Relaxed structures: P213 RuGe(110) on Pm-3m Ca3PN(110)

1 cell of RuGe(110) on 1 of Ca3PN(110), with [001] along [001]; the film is strained by −3.0% and −3.0% in the plane and +2.5% along its normal. The learned potential PET-MAD placed the film on the substrate, for up to three pairs of terminations. DFT then relaxed up to 6 Å on each side of the interface, with the rest of the substrate held and the rest of the film rigid, and the same atoms of each slab alone.

The interface (21 Ca, 28 Ge, 7 N, 7 P and 28 Ru atoms), relaxed in r2SCAN+rVV10:
91
Lattice="4.6974 0 0 0 6.6432 0 0 0 60.48" pbc="T T F"
Ca 2.343 5.434 6.72
Ca 4.695 3.083 7.755
N 2.345 3.471 7.78
P 4.69 6.525 8.066
Ca 2.348 1.42 9.243
Ca 2.348 4.696 9.747
Ca 0 0.044 11.146
N 2.346 6.624 11.136
P 4.691 3.273 11.209
Ca 2.349 1.661 12.79
Ca 2.349 4.982 12.79
P 0 0 14.451
Ca 0 3.322 14.451
N 2.349 3.322 14.451
Ca 2.349 1.661 16.112
Ca 2.349 4.982 16.112
Ca 0 0 17.773
N 2.349 0 17.773
P 0 3.322 17.773
Ca 2.349 1.661 19.433
Ca 2.349 4.982 19.433
P 0 0 21.094
Ca 0 3.322 21.094
N 2.349 3.322 21.094
Ca 2.349 1.661 22.755
Ca 2.349 4.982 22.755
Ca 4.692 0.045 24.38
P 4.668 3.308 24.383
N 2.349 6.607 24.419
Ca 2.271 4.772 25.891
Ca 2.356 1.425 26.252
P 0.094 6.604 27.396
Ca 4.648 3.224 27.747
N 2.277 3.341 27.799
Ca 2.594 5.549 29.044
Ge 2.187 2.733 29.65
Ge 0.421 0.873 29.952
Ru 4.393 3.252 30.624
Ru 2.935 0.805 31.204
Ru 0.647 5.567 31.392
Ge 3.111 5.185 32.094
Ru 1.886 3.183 32.226
Ge 4.079 2.309 32.824
Ge 1.675 0.704 33.265
Ge 0.832 4.647 33.91
Ru 4.126 6.607 33.93
Ru 0.728 2.389 34.837
Ru 3.061 4.064 34.776
Ge 3.22 1.78 35.667
Ru 1.791 6.504 35.672
Ge 4.035 5.728 36.277
Ge 1.69 4.04 36.806
Ge 0.869 1.342 37.419
Ru 4.141 3.264 37.411
Ru 3.06 0.733 38.272
Ru 0.712 5.71 38.324
Ru 1.791 3.182 39.183
Ge 3.22 5.102 39.179
Ge 4.035 2.407 39.788
Ge 1.69 0.718 40.318
Ge 0.869 4.664 40.931
Ru 4.141 6.585 40.923
Ru 0.712 2.389 41.835
Ru 3.06 4.055 41.784
Ge 3.22 1.78 42.69
Ru 1.791 6.504 42.695
Ge 4.035 5.728 43.3
Ge 1.69 4.04 43.829
Ge 0.869 1.342 44.442
Ru 4.141 3.264 44.435
Ru 3.06 0.733 45.295
Ru 0.712 5.71 45.347
Ru 1.791 3.182 46.206
Ge 3.22 5.102 46.202
Ge 4.035 2.407 46.812
Ge 1.69 0.718 47.341
Ru 4.141 6.585 47.946
Ge 0.869 4.664 47.954
Ru 0.708 2.377 48.841
Ru 3.077 4.057 48.78
Ge 3.199 1.766 49.711
Ru 1.773 6.487 49.714
Ge 4.045 5.742 50.352
Ge 1.733 3.984 50.808
Ru 4.18 3.256 51.377
Ge 0.871 1.251 51.668
Ru 3.148 0.744 52.276
Ru 0.727 5.57 52.366
Ru 1.808 3.131 53.139
Ge 3.123 5.16 53.219
Ge 4.137 2.519 53.789

The strained slab of P213 RuGe(110) alone (28 Ge and 28 Ru atoms), relaxed in r2SCAN+rVV10:
56
Lattice="4.6974 0 0 0 6.6432 0 0 0 38.4" pbc="T T F"
Ge 1.781 3.946 7.23
Ge 0.804 1.271 7.7
Ru 4.16 3.273 7.912
Ru 3.112 0.839 8.66
Ru 0.825 5.728 8.803
Ge 3.228 5.157 9.31
Ru 1.835 3.174 9.663
Ge 4.09 2.439 10.201
Ge 1.693 0.717 10.646
Ge 0.867 4.673 11.295
Ru 4.118 6.582 11.3
Ru 0.719 2.374 12.247
Ru 3.067 4.043 12.18
Ge 3.218 1.758 13.058
Ru 1.788 6.481 13.062
Ge 4.033 5.706 13.668
Ge 1.688 4.018 14.197
Ge 0.867 1.32 14.81
Ru 4.139 3.241 14.802
Ru 3.058 0.711 15.663
Ru 0.71 5.688 15.714
Ru 1.788 3.16 16.574
Ge 3.218 5.08 16.569
Ge 4.033 2.385 17.179
Ge 1.688 0.696 17.708
Ge 0.867 4.641 18.321
Ru 4.139 6.563 18.314
Ru 0.71 2.366 19.226
Ru 3.058 4.032 19.174
Ge 3.218 1.758 20.081
Ru 1.788 6.481 20.085
Ge 4.033 5.706 20.691
Ge 1.688 4.018 21.22
Ge 0.867 1.32 21.833
Ru 4.139 3.241 21.825
Ru 3.058 0.711 22.686
Ru 0.71 5.688 22.737
Ru 1.788 3.16 23.597
Ge 3.218 5.08 23.592
Ge 4.033 2.385 24.202
Ge 1.688 0.696 24.731
Ge 0.867 4.641 25.345
Ru 4.139 6.563 25.337
Ru 0.705 2.355 26.232
Ru 3.075 4.035 26.17
Ge 3.196 1.743 27.102
Ru 1.771 6.465 27.105
Ge 4.043 5.719 27.742
Ge 1.731 3.962 28.198
Ru 4.178 3.233 28.768
Ge 0.869 1.228 29.059
Ru 3.146 0.722 29.666
Ru 0.724 5.547 29.757
Ru 1.806 3.108 30.53
Ge 3.121 5.137 30.609
Ge 4.135 2.496 31.18
